Relaxed point defects in K2CdGeTe4 (I-42m)

Each is one defect in a periodic cell, named by the atoms that it adds and removes. Nearby atoms may have rearranged, and its site needn't be the most stable one. Unless it was free, the lattice is the bulk crystal's, which may come from another functional.

One Te vacancy (Cd6Ge6K12Te23, charge +2), loosely relaxed in r2SCAN:
47
Lattice="-8.6481 8.6481 0 8.6481 8.6481 0 4.3241 4.3241 -10.9127" pbc="T T T"
K 8.454 12.987 -10.897
K 4.346 17.089 -10.887
Ge 0.04 17.331 -10.819
Te 1.502 7.227 -9.365
Te -1.418 10.152 -9.369
Te 7.169 10.078 -9.224
Te 1.425 15.809 -9.217
Te 5.786 14.421 -9.011
Te 2.876 11.523 -8.891
Te 11.325 11.328 -8.803
Cd -0.037 8.613 -7.352
K 4.282 8.636 -7.307
K -0.004 12.93 -7.301
Ge 4.358 12.995 -7.335
K 8.537 13.127 -7.314
Cd -0.054 17.24 -7.264
K 4.492 17.171 -7.302
Ge -5.088 12.198 -6.542
Te 5.804 11.528 -5.721
Te 2.892 14.444 -5.721
Te 2.804 5.757 -5.54
Te 10.204 10.204 -5.48
Te -2.875 11.462 -5.54
Te 1.47 10.115 -5.404
Te -1.431 7.215 -5.254
Te -1.346 15.948 -5.081
K -0.003 4.381 -3.7
K -4.264 8.644 -3.684
Ge 0.057 8.703 -3.702
Cd 4.315 12.952 -3.72
K 4.366 8.882 -3.616
K 0.237 13.014 -3.617
Cd -4.205 13.088 -3.494
Ge 0.147 17.439 -3.524
Te 1.506 7.249 -2.085
Te -1.394 10.154 -2.083
Te 7.301 10.213 -1.938
Te 1.572 15.95 -1.937
Te -2.834 5.805 -1.775
Te 2.952 2.953 -1.585
Te 2.912 11.553 -1.609
Te -2.754 14.522 -1.488
Cd -0.583 16.71 -0.261
Ge -4.247 4.395 -0.078
K 0.004 4.551 -0.1
K -4.093 8.649 -0.097
Cd -0.027 8.611 -0.076

One Te vacancy (Cd6Ge6K12Te23, charge +1, atomic moments summing to 0.6 μB), relaxed in r2SCAN:
47
Lattice="-8.6481 8.6481 0 8.6481 8.6481 0 4.3241 4.3241 -10.9127" pbc="T T T"
K 8.535 13 -10.894
K 4.364 17.181 -10.891
Ge 0.058 17.35 -10.843
Te 1.512 7.233 -9.341
Te -1.401 10.156 -9.334
Te 7.178 10.071 -9.221
Te 1.423 15.823 -9.219
Te 11.383 11.384 -8.958
Te 5.787 14.43 -8.982
Te 2.881 11.531 -8.88
Cd -0.024 8.612 -7.33
K 4.296 8.619 -7.267
K -0.011 12.943 -7.259
Ge 4.359 12.999 -7.305
K 8.581 13.091 -7.303
K 4.44 17.229 -7.303
Cd 0.026 17.321 -7.214
Ge 3.435 3.436 -6.543
Te 5.809 11.532 -5.699
Te 2.896 14.457 -5.701
Te 2.829 5.777 -5.599
Te -2.868 11.478 -5.607
Te 1.465 10.1 -5.355
Te 10.273 10.273 -5.396
Te -1.442 7.205 -5.236
Te -1.398 15.881 -5.179
K 0.029 4.366 -3.665
K -4.268 8.698 -3.66
Ge 0.038 8.684 -3.67
Cd 4.297 12.939 -3.704
K 4.387 8.778 -3.615
Cd -4.243 13.044 -3.568
K 0.146 13.023 -3.609
Ge 0.098 17.386 -3.575
Te 1.502 7.246 -2.052
Te -1.394 10.155 -2.048
Te 7.224 10.215 -1.965
Te 1.58 15.869 -1.964
Te -2.845 5.801 -1.777
Te 2.947 2.946 -1.564
Te 2.911 11.551 -1.593
Te -2.787 14.499 -1.589
Cd -0.513 16.774 -0.349
K 0.012 4.53 -0.096
K -4.118 8.656 -0.093
Ge -4.246 4.396 -0.049
Cd -0.015 8.629 -0.046

One Cd vacancy (Cd5Ge6K12Te24, charge -2), loosely relaxed in r2SCAN:
47
Lattice="-8.6481 8.6481 0 8.6481 8.6481 0 4.3241 4.3241 -10.9127" pbc="T T T"
Ge 0.015 8.656 -10.76
Cd 4.259 12.909 -10.825
Te 7.229 10.145 -9.463
Te 1.487 15.863 -9.461
Te 1.463 7.203 -9.124
Te -1.44 10.103 -9.124
Te -2.85 14.441 -8.893
Te 5.761 14.417 -8.917
Te 2.837 11.493 -8.785
Te 11.427 11.427 -8.705
Ge 4.332 4.333 -7.377
Cd 8.576 8.575 -7.413
K 4.436 8.676 -7.276
K 8.568 12.951 -7.276
K 0.026 13.091 -7.273
K 4.288 17.207 -7.274
Ge 4.316 12.999 -7.189
Cd -0.059 8.582 -7.141
Te 2.881 5.813 -5.716
Te -2.843 11.525 -5.716
Te 10.06 10.072 -5.467
Te 5.776 11.547 -5.538
Te 2.876 14.435 -5.482
Te 7.183 7.185 -5.33
Te 1.444 10.094 -5.229
Te -1.48 7.17 -5.086
Cd 4.282 4.285 -3.766
K 0.133 4.317 -3.673
K 4.302 8.633 -3.656
Ge 8.662 8.67 -3.714
K -4.333 8.791 -3.677
K -0.046 12.934 -3.656
Ge 0.018 8.666 -3.534
Cd 4.275 12.896 -3.503
Te 7.167 10.185 -2.252
Te 1.546 15.785 -2.309
Te 1.464 7.207 -1.923
Te -1.444 10.114 -1.924
Te -2.854 14.441 -1.848
Te 2.879 2.885 -1.688
Te -2.888 5.756 -1.534
Te 2.851 11.493 -1.402
Ge -4.272 13.02 -0.147
K -0.038 4.004 -0.022
K -4.666 8.592 -0.037
K 4.822 8.671 -0.027
K 0.034 13.485 -0.034

One Cd vacancy (Cd5Ge6K12Te24, charge -1, atomic moments summing to 0.6 μB), relaxed in r2SCAN:
47
Lattice="-8.6481 8.6481 0 8.6481 8.6481 0 4.3241 4.3241 -10.9127" pbc="T T T"
Ge 0.017 8.665 -10.789
Cd 4.259 12.911 -10.831
Te 7.214 10.136 -9.415
Te 1.474 15.849 -9.409
Te 1.464 7.215 -9.163
Te -1.442 10.107 -9.163
Te 5.736 5.751 -8.983
Te 5.754 14.403 -8.886
Te 2.86 11.508 -8.754
Te 2.792 20.079 -8.694
Ge 4.333 4.333 -7.355
Cd 8.572 8.578 -7.4
K 4.42 8.651 -7.287
K 8.589 12.965 -7.275
K 0.004 13.06 -7.289
K 4.309 17.221 -7.265
Cd -0.058 8.591 -7.162
Ge 4.33 12.994 -7.165
Te 2.896 5.813 -5.71
Te -2.836 11.546 -5.711
Te 10.096 10.113 -5.503
Te 5.791 11.538 -5.514
Te 2.871 14.436 -5.497
Te 7.154 7.196 -5.321
Te 1.447 10.092 -5.245
Te -1.477 7.179 -5.101
Ge 0.045 17.329 -3.779
K 0.137 4.326 -3.694
Cd 4.289 4.292 -3.731
K -4.33 8.81 -3.691
K -0.043 12.939 -3.661
K 4.299 8.612 -3.646
Ge 0.022 8.67 -3.55
Cd 4.26 12.9 -3.515
Te 1.51 15.842 -2.275
Te 7.246 10.158 -2.243
Te 1.461 7.21 -1.935
Te -1.439 10.117 -1.936
Te -2.858 14.429 -1.773
Te 2.864 2.876 -1.646
Te -2.893 5.764 -1.574
Te 2.859 11.484 -1.421
Ge -4.291 13.002 -0.1
K -0.049 4.139 -0.037
K -4.545 8.591 -0.045
K 4.681 8.67 -0.012
K 0.02 13.296 -0.014

One Ge vacancy (Cd6Ge5K12Te24, charge -4), relaxed in r2SCAN:
47
Lattice="-8.6481 8.6481 0 8.6481 8.6481 0 4.3241 4.3241 -10.9127" pbc="T T T"
Ge 0.042 8.643 -10.796
Cd 4.275 12.932 -10.789
Cd 4.327 4.328 -10.517
Te 7.2 10.129 -9.451
Te 1.479 15.853 -9.459
Te -1.434 10.096 -9.186
Te 1.481 7.181 -9.147
Te -2.637 14.649 -9.147
Te 2.654 19.937 -9.133
Te 5.791 14.424 -8.814
Te 2.842 11.483 -8.712
Cd -0.078 17.211 -7.449
K 4.371 8.447 -7.278
K 8.845 12.913 -7.295
K -0.214 12.98 -7.283
K 4.311 17.5 -7.295
Ge 4.345 12.975 -7.174
Cd -0.053 8.577 -7.122
Te 2.873 14.439 -5.57
Te 2.6 6.046 -5.524
Te -2.623 11.267 -5.485
Te 5.8 11.518 -5.549
Te 1.413 18.698 -5.432
Te -1.461 15.83 -5.285
Te 1.46 10.121 -5.22
Te -1.511 7.154 -5.083
Cd 4.302 4.337 -4.165
K 0.132 4.357 -3.667
K 4.244 8.565 -3.657
K -4.305 8.798 -3.658
K -0.092 12.908 -3.655
Ge 0.011 17.302 -3.668
Ge 0.002 8.67 -3.523
Cd 4.281 12.937 -3.549
Te 7.222 10.111 -2.06
Te 5.76 5.77 -1.959
Te 1.457 15.87 -2.047
Te 2.923 2.949 -1.88
Te 1.441 7.21 -1.845
Te -1.447 10.111 -1.834
Te -2.862 5.767 -1.592
Te 2.869 11.496 -1.485
Ge 4.363 4.369 -0.23
K -0.06 13.156 -0.057
K 0.083 4.162 -0.041
K 4.511 8.581 -0.048
K -4.482 8.734 -0.049

One Ge vacancy (Cd6Ge5K12Te24, charge -3, atomic moments summing to 0.6 μB), relaxed in r2SCAN:
47
Lattice="-8.6481 8.6481 0 8.6481 8.6481 0 4.3241 4.3241 -10.9127" pbc="T T T"
Cd 4.329 4.337 -10.769
Ge 0.027 8.657 -10.821
Cd 4.266 12.923 -10.808
Te 7.193 10.107 -9.358
Te 1.478 15.866 -9.364
Te -2.658 14.596 -9.268
Te 1.464 7.179 -9.197
Te -1.435 10.104 -9.197
Te 11.344 11.373 -9.211
Te 5.782 14.424 -8.841
Te 2.842 11.475 -8.723
Cd -0.065 17.227 -7.364
K 4.367 8.397 -7.288
K 8.82 12.94 -7.282
K -0.193 13 -7.287
K 4.325 17.517 -7.284
Ge 4.342 12.977 -7.196
Cd -0.05 8.571 -7.149
Te 5.79 11.51 -5.583
Te 2.874 14.444 -5.598
Te 2.632 5.988 -5.505
Te -2.625 11.329 -5.472
Te 10.071 10.079 -5.388
Te -1.467 15.814 -5.262
Te 1.458 10.099 -5.239
Te -1.511 7.162 -5.104
Cd 4.325 4.347 -4.066
K 0.12 4.369 -3.654
K 4.243 8.557 -3.655
K -4.284 8.809 -3.655
Ge 0.009 17.303 -3.681
K -0.06 12.901 -3.644
Cd 4.279 12.934 -3.585
Ge 0.003 8.662 -3.541
Te 7.204 10.107 -2.085
Te 1.463 15.859 -2.08
Te 1.436 7.202 -1.866
Te -1.446 10.106 -1.861
Te 2.933 2.932 -1.765
Te 5.757 5.764 -1.793
Te -2.871 5.762 -1.622
Te 2.862 11.513 -1.51
Ge 4.344 4.349 -0.113
K 0.027 4.262 -0.036
K 4.387 8.621 -0.026
K -4.369 8.674 -0.046
K -0.017 13.065 -0.025

One interstitial Te atom (Cd6Ge6K12Te25, charge -2), loosely relaxed in r2SCAN:
49
Lattice="-8.6481 8.6481 0 8.6481 8.6481 0 4.3241 4.3241 -10.9127" pbc="T T T"
Ge -0.022 8.745 -10.86
Cd 4.271 12.823 -10.849
Te 11.282 11.352 -9.645
Te 1.427 15.785 -9.389
Te 5.78 6.068 -9.314
Te 1.421 7.228 -9.257
Te 7.224 10.109 -9.284
Te -1.675 10.109 -9.244
Te 5.859 14.23 -8.878
Te 2.785 11.418 -8.796
Te -4.247 11.373 -7.409
K 8.944 12.798 -7.38
Cd -0.14 8.594 -7.263
K 4.329 8.637 -7.326
K 4.315 16.789 -7.278
Cd -0.06 17.149 -7.323
K -0.165 12.847 -7.235
Ge 4.354 12.83 -7.244
Ge -3.444 13.83 -6.773
Te 2.851 5.932 -5.632
Te 5.846 11.442 -5.601
Te 2.87 14.257 -5.619
Te 1.572 18.644 -5.445
Te 1.425 10.063 -5.31
Te -1.495 15.694 -5.251
Te -1.45 7.114 -5.158
Te -2.468 11.334 -4.933
Ge 8.67 8.672 -3.767
K 0.18 4.305 -3.725
Cd 4.228 4.294 -3.729
K 4.266 8.608 -3.682
K -4.293 8.669 -3.616
Ge -0.008 8.661 -3.576
Cd 4.379 12.877 -3.59
K 0.182 12.971 -3.546
Te 7.179 10.201 -2.227
Te 1.487 15.905 -2.11
Te 1.459 7.179 -1.97
Te 5.704 5.81 -1.781
Te -1.432 10.064 -1.829
Te -2.868 5.818 -1.688
Te 2.824 2.91 -1.635
Te 2.873 11.52 -1.562
Cd -0.038 0.134 -0.124
K -0.069 4.395 -0.068
Ge 4.325 4.369 -0.069
K 4.262 8.71 -0.084
K -0.049 12.934 -0.06
K -4.483 8.632 -0.011

One interstitial Te atom (Cd6Ge6K12Te25, charge -1, atomic moments summing to 0.6 μB), loosely relaxed in r2SCAN:
49
Lattice="-8.6481 8.6481 0 8.6481 8.6481 0 4.3241 4.3241 -10.9127" pbc="T T T"
Ge 0.007 8.705 -10.887
Cd 4.236 12.827 -10.898
Te 11.205 11.33 -9.756
Te 1.445 7.204 -9.287
Te -1.584 10.071 -9.283
Te 7.203 10.1 -9.253
Te 1.456 15.8 -9.344
Te 5.871 5.946 -9.201
Te 5.847 14.22 -8.948
Te 2.811 11.414 -8.825
Te -4.565 11.324 -7.447
K 8.967 12.797 -7.388
Cd -0.087 8.585 -7.289
K 4.364 8.621 -7.312
Ge 4.367 12.84 -7.273
K -0.078 12.913 -7.265
K 4.408 16.764 -7.298
Cd -0.036 17.173 -7.3
Ge -3.573 13.653 -6.705
Te 2.83 5.984 -5.559
Te 5.865 11.454 -5.639
Te 2.895 14.27 -5.641
Te 1.558 18.655 -5.393
Te 1.434 10.083 -5.34
Te -1.483 15.745 -5.256
Te -1.438 7.134 -5.181
Te -2.548 11.619 -4.987
K 0.1 4.274 -3.704
K -4.285 8.709 -3.658
K 4.299 8.667 -3.671
Ge 8.671 8.669 -3.723
Cd 4.079 4.365 -3.592
Ge 0.018 8.669 -3.626
Cd 4.393 12.87 -3.622
K 0.227 13.013 -3.57
Te 7.183 10.169 -2.158
Te 1.518 15.89 -2.106
Te 1.443 7.189 -1.999
Te -1.426 10.088 -1.942
Te -2.862 5.794 -1.685
Te 5.673 5.815 -1.728
Te 2.878 11.53 -1.578
Te 2.806 2.858 -1.531
Cd 0.023 0.096 -0.101
K 4.189 8.703 -0.086
K -0.034 12.915 -0.06
K -0.044 4.361 -0.028
Ge 4.321 4.354 -0.004
K -4.378 8.599 -0.015

One interstitial K atom (Cd6Ge6K13Te24, charge +1), relaxed in r2SCAN:
49
Lattice="-8.6481 8.6481 0 8.6481 8.6481 0 4.3241 4.3241 -10.9127" pbc="T T T"
K 4.261 8.672 -10.894
K 8.683 12.937 -10.875
Cd 4.246 21.492 -10.885
Cd 4.199 12.973 -10.819
Te 1.026 15.803 -9.539
Te -1.014 10.209 -9.434
Te 1.59 7.073 -9.281
Te 7.008 10.23 -9.329
Te -2.911 14.365 -8.958
Te 5.577 14.545 -8.776
Te 2.789 11.563 -8.749
Te 2.95 19.989 -8.723
Cd 0.29 8.587 -7.275
K 4.313 8.636 -7.278
Cd 8.253 8.639 -7.344
K -3.091 9.235 -7.332
K 8.579 12.991 -7.307
K 2.978 16.554 -7.258
Ge 4.331 4.364 -7.225
K -0.045 13.042 -7.247
Ge 4.276 12.938 -7.116
Te 2.75 5.84 -5.755
Te 5.855 11.429 -5.683
Te 9.941 10.066 -5.371
Te -2.869 11.787 -5.416
Te 2.841 14.123 -5.259
Te -1.364 7.217 -5.229
Te 7.091 7.151 -5.197
Te 1.475 10.138 -5.226
K -4.355 8.666 -3.684
K -0.034 4.321 -3.644
Cd 4.03 4.466 -3.617
K 4.253 8.631 -3.605
Ge 8.579 8.628 -3.635
Ge 0.028 8.694 -3.575
K -0.05 12.944 -3.575
Cd 4.467 12.607 -3.493
Te 7.163 10.047 -1.962
Te -1.497 10.118 -1.988
Te 1.417 15.824 -2.04
Te 1.411 7.256 -1.895
Te -2.753 5.697 -1.755
Te 2.632 2.918 -1.688
Te 5.638 5.824 -1.677
Te 2.882 11.439 -1.409
K -4.381 8.65 -0.211
Ge 4.045 4.457 -0.13
Ge -4.09 4.239 -0.047
K -0.088 12.989 -0.024

One interstitial Cd atom (Cd7Ge6K12Te24, charge +2), loosely relaxed in r2SCAN:
49
Lattice="-8.6481 8.6481 0 8.6481 8.6481 0 4.3241 4.3241 -10.9127" pbc="T T T"
Cd 4.254 12.956 -10.764
Te 7.203 10.189 -9.401
Te 1.478 15.906 -9.411
Te 1.476 7.238 -9.314
Te -1.45 10.174 -9.311
Te 5.766 5.822 -9.09
Te 11.515 11.583 -8.964
Te 5.772 14.486 -8.843
Te 2.848 11.543 -8.683
Ge 4.346 4.408 -7.407
Cd 0.033 8.717 -7.419
Cd 8.61 8.66 -7.413
K 4.47 8.666 -7.333
K 8.672 13.005 -7.338
K -0.033 13.168 -7.339
K 4.258 17.374 -7.342
Ge 4.348 13.046 -7.215
Te 2.896 5.861 -5.784
Te -2.854 11.592 -5.795
Te 10.099 10.153 -5.47
Te 5.785 11.619 -5.458
Te 2.922 14.484 -5.46
Te 7.197 7.248 -5.344
Te 1.407 10.109 -5.268
Te -1.365 7.387 -5.236
Cd 5.489 14.169 -4.087
Cd 3.267 11.967 -4.016
Cd 4.3 4.345 -3.765
Ge 8.672 8.735 -3.783
K 0.325 4.369 -3.673
K -4.343 9.028 -3.663
K -0.28 13.007 -3.655
K 4.312 8.426 -3.649
Ge 0.023 8.753 -3.442
Te 7.207 10.187 -2.174
Te 1.469 15.914 -2.173
Te 1.435 7.251 -1.877
Te -1.467 10.158 -1.857
Te 5.772 5.823 -1.772
Te 2.879 2.944 -1.659
Te -2.787 5.923 -1.426
Te 2.745 11.438 -1.349
Cd 8.595 8.665 -0.15
Ge 4.35 4.412 -0.086
K 0.022 4.298 -0.039
Ge -4.324 4.37 -0.003
K -4.427 8.725 -0.035
K 4.468 8.658 -0.033
K -0.033 13.188 -0.028

One interstitial Cd atom (Cd7Ge6K12Te24, charge +1, atomic moments summing to 0.6 μB), relaxed in r2SCAN:
49
Lattice="-8.6481 8.6481 0 8.6481 8.6481 0 4.3241 4.3241 -10.9127" pbc="T T T"
Cd 4.26 12.986 -10.781
Te 7.199 10.19 -9.359
Te 1.483 15.901 -9.371
Te 1.467 7.236 -9.328
Te -1.471 10.18 -9.344
Te 5.777 5.835 -9.057
Te 11.516 11.573 -8.939
Te 5.818 14.519 -8.902
Te 2.821 11.523 -8.763
Ge 4.354 4.405 -7.381
Cd -0.018 8.702 -7.435
Cd 8.622 8.67 -7.381
K 4.434 8.686 -7.318
Ge 4.348 13.049 -7.272
K 8.665 13.007 -7.324
K -0.018 13.149 -7.324
K 4.289 17.362 -7.331
Te 2.895 5.861 -5.76
Te -2.842 11.593 -5.754
Te 5.818 11.578 -5.501
Te 2.885 14.527 -5.496
Te 10.113 10.165 -5.433
Te 7.198 7.248 -5.32
Te -1.362 7.333 -5.255
Te 1.413 10.123 -5.314
Cd 3.28 11.982 -4.09
Cd 5.43 14.131 -4.14
Cd 4.299 4.352 -3.734
Ge 8.681 8.733 -3.743
K -4.332 8.988 -3.654
K 0.28 4.373 -3.643
K 4.322 8.457 -3.638
K -0.248 13.03 -3.64
Ge 0.03 8.747 -3.461
Te 7.208 10.187 -2.128
Te 1.486 15.906 -2.123
Te 1.459 7.25 -1.872
Te -1.476 10.182 -1.88
Te 5.776 5.834 -1.747
Te 2.873 2.934 -1.645
Te -2.788 5.916 -1.481
Te 2.738 11.435 -1.42
Ge 4.347 4.409 -0.059
Cd 8.61 8.664 -0.122
K 0.021 4.329 -0.015
Ge -4.335 4.365 -0.04
K -4.395 8.725 -0.027
K 4.433 8.667 -0.021
K -0.039 13.149 -0.027

One interstitial Ge atom (Cd6Ge7K12Te24, charge +4), loosely relaxed in r2SCAN:
49
Lattice="-8.6481 8.6481 0 8.6481 8.6481 0 4.3241 4.3241 -10.9127" pbc="T T T"
K 8.677 13.014 -10.894
K 4.36 17.285 -10.862
Ge 8.628 8.923 -10.828
Te -1.392 10.152 -9.382
Te 1.501 7.213 -9.343
Te 7.146 10.298 -9.183
Te 5.823 14.508 -9.115
Te 1.396 15.901 -9.128
Te 2.813 11.628 -8.955
Te -2.948 14.295 -8.94
Te 2.928 20.15 -8.662
Cd 7.166 7.801 -8.026
Ge 4.381 13.077 -7.535
Cd -0.002 8.614 -7.311
K 3.885 8.708 -7.287
K -0.067 12.668 -7.277
K 8.688 13.194 -7.275
K 4.817 17.41 -7.273
Ge -4.257 12.975 -7.041
Ge 1.302 16.28 -6.508
Te 5.707 11.641 -5.8
Te 3.058 14.502 -5.653
Te 2.944 5.793 -5.455
Te 1.632 18.662 -5.468
Te -2.78 11.587 -5.414
Te 1.459 10.133 -5.335
Te -1.407 7.2 -5.224
Te -1.049 15.751 -5.238
Ge 0.042 8.705 -3.663
K 0.031 4.414 -3.627
K -4.198 8.688 -3.594
K 4.31 8.692 -3.641
Cd 4.513 12.667 -3.491
K 0.228 12.889 -3.531
Ge 0.24 17.418 -3.51
Cd -4.292 12.974 -3.441
Te 1.494 7.242 -2.058
Te -1.432 10.176 -2.072
Te 7.276 10.162 -2.068
Te 1.562 15.878 -1.912
Te -2.849 5.778 -1.735
Te 2.892 11.477 -1.537
Te -2.757 14.522 -1.504
Te 2.937 2.936 -1.342
Cd 8.355 8.386 -0.064
Cd -0.031 8.647 -0.118
Ge -4.255 4.356 -0.025
K -0.01 4.483 -0.014
K -4.222 8.618 -0.03

One interstitial Ge atom (Cd6Ge7K12Te24, charge +2), relaxed in r2SCAN:
49
Lattice="-8.6481 8.6481 0 8.6481 8.6481 0 4.3241 4.3241 -10.9127" pbc="T T T"
K 4.297 8.771 -10.894
K 8.608 12.972 -10.903
Ge 8.495 8.808 -10.827
K 4.254 17.291 -10.822
Cd 4.26 21.523 -10.822
Te -1.109 10.195 -9.475
Te 1.578 7.116 -9.402
Te 7.048 10.239 -9.183
Te 1.08 15.771 -9.161
Te 5.708 14.541 -9.027
Te 2.787 11.607 -8.881
Te -2.943 14.337 -8.838
Te 2.894 20.019 -8.693
Cd 0.255 8.585 -7.355
Ge 4.296 13.092 -7.391
K 4.152 8.602 -7.266
K -3.165 9.014 -7.338
K 8.629 13.064 -7.323
Cd 7.907 8.448 -7.215
K -0.137 12.846 -7.224
Ge 2.574 16.86 -7.166
Ge -4.324 12.925 -7.109
Te 5.718 11.609 -5.775
Te 2.764 14.467 -5.711
Te 2.793 5.739 -5.579
Te 1.261 18.508 -5.396
Te -1.281 7.16 -5.262
Te 1.513 10.145 -5.324
Te -2.885 11.622 -5.345
Te 6.985 7.007 -5.012
K -4.323 8.599 -3.737
Ge 0.086 8.689 -3.661
K 0.043 4.281 -3.624
K 4.275 8.727 -3.59
Cd 4.374 12.811 -3.633
K 0.082 12.935 -3.562
Cd 4.146 4.366 -3.462
Ge -0.085 17.13 -3.535
Te -1.443 10.126 -2.098
Te 1.476 7.242 -1.99
Te 7.234 10.079 -1.978
Te 1.454 15.799 -1.93
Te -2.764 5.741 -1.847
Te 2.888 11.525 -1.574
Te 5.717 5.8 -1.533
Te 2.783 2.874 -1.405
K -4.208 8.623 -0.157
Ge -4.125 4.301 -0.125
Cd -0.083 8.642 -0.051

One interstitial Ge atom (Cd6Ge7K12Te24, charge +3, atomic moments summing to 0.6 μB), relaxed in r2SCAN:
49
Lattice="-8.6481 8.6481 0 8.6481 8.6481 0 4.3241 4.3241 -10.9127" pbc="T T T"
Ge 8.638 8.848 -10.863
K 8.669 13.011 -10.901
K 4.361 17.296 -10.875
Te -1.386 10.145 -9.353
Te 1.497 7.207 -9.345
Te 7.144 10.246 -9.239
Te 1.395 15.881 -9.19
Te 5.829 14.48 -9.07
Te -2.943 14.327 -8.957
Te 2.84 11.605 -8.945
Te 2.926 20.154 -8.688
Cd 7.255 7.782 -7.974
Ge 4.401 13.034 -7.471
Cd 0.001 8.615 -7.31
K 3.93 8.697 -7.293
K -0.028 12.724 -7.273
K 8.7 13.128 -7.273
K 4.764 17.392 -7.265
Ge -4.258 12.983 -7.085
Ge 1.269 16.373 -6.46
Te 5.761 11.573 -5.772
Te 3.058 14.469 -5.65
Te 2.945 5.803 -5.497
Te -2.773 11.587 -5.468
Te 1.472 10.131 -5.338
Te 1.653 18.789 -5.272
Te -1.403 7.197 -5.227
Te -1.221 15.796 -5.165
Ge 0.057 8.698 -3.667
K 0.036 4.398 -3.622
K -4.198 8.676 -3.583
K 4.331 8.686 -3.639
K 0.21 12.931 -3.565
Cd 4.512 12.7 -3.529
Cd -4.287 12.972 -3.484
Ge 0.171 17.445 -3.515
Te 1.504 7.238 -2.057
Te -1.406 10.169 -2.067
Te 7.237 10.187 -2.015
Te 1.527 15.894 -1.936
Te -2.845 5.788 -1.727
Te 2.892 11.499 -1.556
Te -2.78 14.508 -1.538
Te -5.724 11.556 -1.436
Cd 8.373 8.412 -0.054
Cd -0.011 8.645 -0.099
Ge -4.257 4.361 -0.027
K 0 4.452 -0.026
K -4.241 8.633 -0.027

One interstitial Ge atom (Cd6Ge7K12Te24, charge +1, atomic moments summing to 0.6 μB), loosely relaxed in r2SCAN:
49
Lattice="-8.6481 8.6481 0 8.6481 8.6481 0 4.3241 4.3241 -10.9127" pbc="T T T"
K 4.31 8.734 -10.904
Ge 8.513 8.789 -10.853
K 8.598 12.966 -10.903
K 4.229 17.273 -10.809
Cd 4.258 21.521 -10.843
Te -1.155 10.205 -9.458
Te 1.552 7.14 -9.367
Te 7.019 10.283 -9.211
Te 1.142 15.719 -9.114
Te 5.724 14.526 -8.99
Te 5.713 5.719 -8.884
Te 2.804 11.558 -8.879
Te 2.89 20.028 -8.712
Ge 4.289 13.06 -7.354
Cd 7.925 8.501 -7.264
Cd 0.21 8.597 -7.334
K 4.206 8.629 -7.275
K 8.628 13.035 -7.326
K 5.449 17.657 -7.339
Ge -4.324 12.949 -7.151
K -0.13 12.855 -7.24
Ge 2.582 16.754 -7.123
Te 5.741 11.583 -5.723
Te 2.804 5.751 -5.593
Te 2.732 14.413 -5.629
Te -2.88 11.646 -5.392
Te 1.326 18.519 -5.405
Te 1.492 10.158 -5.318
Te -1.319 7.165 -5.246
Te 7.021 7.027 -5.066
K -4.338 8.626 -3.719
K 0.053 4.271 -3.64
Ge 0.07 8.69 -3.645
K 4.294 8.716 -3.599
Cd 4.391 12.833 -3.618
Ge -0.066 17.149 -3.565
Cd 4.166 4.381 -3.459
K 0.031 12.949 -3.545
Te -1.458 10.12 -2.055
Te 1.478 7.234 -1.985
Te 7.232 10.081 -2.003
Te 1.459 15.798 -1.954
Te -2.765 5.773 -1.806
Te 5.773 5.831 -1.58
Te 2.868 11.535 -1.569
Te 2.762 2.83 -1.489
Ge -4.151 4.318 -0.107
K -4.244 8.642 -0.145
Cd -0.065 8.636 -0.025

Te in place of one K atom (Cd6Ge6K11Te25, charge +1), loosely relaxed in r2SCAN:
48
Lattice="-8.6481 8.6481 0 8.6481 8.6481 0 4.3241 4.3241 -10.9127" pbc="T T T"
Cd 12.854 12.93 -10.861
Te 4.87 9.279 -10.245
Te 1.505 7.251 -9.381
Te -1.438 10.121 -9.366
Te 7.352 10.156 -9.257
Te 1.473 15.801 -9.281
Te 3.167 11.362 -9.11
Te 5.837 14.433 -9.055
Te 11.379 11.45 -8.83
Te -2.947 14.265 -8.848
Cd -0.07 8.55 -7.386
Ge 4.535 12.915 -7.368
K -0.171 12.831 -7.26
K 4.378 17.272 -7.318
Ge -4.411 12.867 -7.194
K 8.66 13.16 -7.206
K 4.205 8.381 -7.124
Cd 0.019 17.013 -7.148
Te 2.901 14.291 -5.873
Te 5.885 11.485 -5.688
Te 2.808 5.696 -5.561
Te 1.411 10.165 -5.483
Te -2.999 11.417 -5.54
Te -1.471 7.206 -5.25
Te 10.021 10.062 -5.301
Te -1.517 15.756 -5.152
Ge -0.008 8.78 -3.778
K -4.414 8.548 -3.7
K 4.329 8.844 -3.721
K 0.084 12.947 -3.656
Cd 4.315 12.939 -3.715
Cd 4.153 4.201 -3.56
Ge 8.616 8.636 -3.592
K 0.009 4.393 -3.329
Te 1.541 7.411 -2.221
Te -1.53 10.178 -2.128
Te 7.208 10.119 -1.995
Te 1.423 15.844 -1.983
Te -2.869 5.807 -1.758
Te -2.871 14.372 -1.734
Te 2.875 11.546 -1.628
Te 2.656 2.952 -1.311
Cd 0.083 8.82 -0.243
Ge -4.276 4.377 -0.075
K -4.359 8.612 -0.087
K 4.397 8.727 -0.104
K -0.002 13.027 -0.051
Ge -4.201 12.953 -0.029
